Relaxed surfaces of TlF2 (P63mc)

Miller indices refer to the conventional cell with roughly a = 4.0 Å, c = 14.1 Å. A slab's termination, or an adsorbate's site, needn't be the most stable one. Unless it was free, the lattice is the bulk crystal's, which may come from another functional.

A (10-10) slab (24 F and 12 Tl atoms), relaxed in r2SCAN with the first 12 atoms held:
36
Lattice="4.0139 0 0 0 14.2968 0 0 0 25.9871" pbc="T T F"
F 2.007 4.083 11.835
F 2.007 8.617 11.835
Tl 2.007 10.73 11.835
F 2.007 12.833 11.835
Tl 0 0.036 12.994
F 0 3.017 12.994
Tl 0 7.185 12.994
F 0 10.165 12.994
F 2.007 1.469 14.152
Tl 2.007 3.581 14.152
F 2.007 5.685 14.152
F 2.007 11.231 14.152
F 2.007 11.141 7.368
F 0 8.792 8.134
Tl 0 10.861 8.422
F 0 12.951 8.45
Tl 2.007 0.216 9.207
Tl 2.007 7.426 9.278
F 2.007 3.047 9.536
F 2.007 10.065 9.646
F 0 5.512 10.193
F 0 1.384 10.72
Tl 0 3.505 10.712
F 0 11.28 10.692
F 0 4.132 15.295
F 0 8.533 15.267
Tl 0 10.653 15.275
F 0 12.66 15.794
F 2.007 2.917 16.341
F 2.007 10.196 16.451
Tl 2.007 0.278 16.709
Tl 2.007 7.364 16.78
F 0 5.803 17.537
Tl 0 3.712 17.565
F 0 1.643 17.853
F 2.007 3.992 18.619

A (11-20) slab (48 F and 24 Tl atoms), relaxed in r2SCAN with the first 24 atoms held:
72
Lattice="6.9523 0 0 0 14.2968 0 0 0 24.4347" pbc="T T F"
Tl 0 0.036 11.214
F 2.317 1.469 11.214
F 0 3.017 11.214
Tl 2.317 3.581 11.214
F 4.635 4.083 11.214
F 2.317 5.685 11.214
Tl 0 7.185 11.214
F 4.635 8.617 11.214
F 0 10.165 11.214
Tl 4.635 10.73 11.214
F 2.317 11.231 11.214
F 4.635 12.833 11.214
Tl 3.476 0.036 13.221
F 5.794 1.469 13.221
F 3.476 3.017 13.221
Tl 5.794 3.581 13.221
F 1.159 4.083 13.221
F 5.794 5.685 13.221
Tl 3.476 7.185 13.221
F 1.159 8.617 13.221
F 3.476 10.165 13.221
Tl 1.159 10.73 13.221
F 5.794 11.231 13.221
F 1.159 12.833 13.221
F 1.996 5.654 6.95
F 4.956 12.803 6.95
Tl 0.093 0.346 6.997
F 2.498 1.618 6.952
Tl 6.859 7.494 6.997
F 4.454 8.767 6.952
F 0.163 3.112 7.25
F 6.79 10.26 7.25
F 4.461 4.121 7.332
F 2.491 11.269 7.332
Tl 2.316 3.654 7.471
Tl 4.637 10.803 7.471
Tl 3.544 0.047 8.967
Tl 3.408 7.196 8.967
F 5.867 1.526 9.065
F 5.815 5.768 9.092
F 1.085 8.675 9.065
F 1.137 12.916 9.092
Tl 5.799 3.653 9.153
Tl 1.153 10.801 9.153
F 3.432 2.871 9.298
F 1.172 4.26 9.319
F 3.52 10.019 9.298
F 5.78 11.409 9.319
F 6.908 2.871 15.137
F 4.648 4.26 15.115
F 0.044 10.019 15.137
F 2.304 11.409 15.115
Tl 2.323 3.653 15.281
F 2.339 5.768 15.343
Tl 4.63 10.801 15.281
F 4.613 12.916 15.343
F 2.391 1.526 15.37
F 4.561 8.675 15.37
Tl 0.068 0.047 15.468
Tl 6.884 7.196 15.468
Tl 5.792 3.654 16.964
Tl 1.16 10.803 16.964
F 0.985 4.121 17.102
F 5.967 11.269 17.102
F 3.639 3.112 17.185
F 3.314 10.26 17.185
Tl 3.569 0.346 17.438
Tl 3.383 7.494 17.438
F 5.974 1.618 17.483
F 5.473 5.654 17.485
F 0.978 8.767 17.483
F 1.48 12.803 17.485

A (10-10) slab (40 F and 20 Tl atoms), relaxed in r2SCAN with the first 20 atoms held:
60
Lattice="4.0139 0 0 0 14.2968 0 0 0 32.9393" pbc="T T F"
F 2.007 1.469 14.152
Tl 2.007 3.581 14.152
F 2.007 5.685 14.152
F 2.007 11.231 14.152
F 0 4.083 15.311
F 0 8.617 15.311
Tl 0 10.73 15.311
F 0 12.833 15.311
Tl 2.007 0.036 16.47
F 2.007 3.017 16.47
Tl 2.007 7.185 16.47
F 2.007 10.165 16.47
F 0 1.469 17.628
Tl 0 3.581 17.628
F 0 5.685 17.628
F 0 11.231 17.628
F 2.007 4.083 18.787
F 2.007 8.617 18.787
Tl 2.007 10.73 18.787
F 2.007 12.833 18.787
F 2.007 11.511 7.505
F 0 9.067 8.074
Tl 0 11.108 8.53
F 0 13.197 8.713
Tl 2.007 0.614 8.883
Tl 2.007 7.621 9.178
F 2.007 3.355 9.541
F 2.007 10.18 9.665
F 0 5.719 10.3
F 0 1.579 10.492
Tl 0 3.685 10.74
F 0 11.296 10.792
F 2.007 8.577 11.777
F 2.007 12.842 11.829
F 2.007 4.257 11.918
Tl 2.007 10.725 11.895
Tl 0 0.001 12.822
F 0 3.005 12.931
Tl 0 7.145 12.894
F 0 10.095 13.018
F 0 2.947 19.921
F 0 10.153 20.009
Tl 0 14.293 20.046
Tl 0 7.15 20.117
Tl 2.007 3.576 21.044
F 2.007 11.405 21.021
F 2.007 5.693 21.111
F 2.007 1.429 21.163
F 0 4.148 22.147
Tl 0 10.834 22.199
F 0 8.727 22.447
F 0 12.868 22.64
F 2.007 3.032 23.274
F 2.007 10.503 23.398
Tl 2.007 0.472 23.761
Tl 2.007 7.763 24.057
F 0 6.048 24.226
Tl 0 3.959 24.409
F 0 1.919 24.865
F 2.007 4.362 25.434
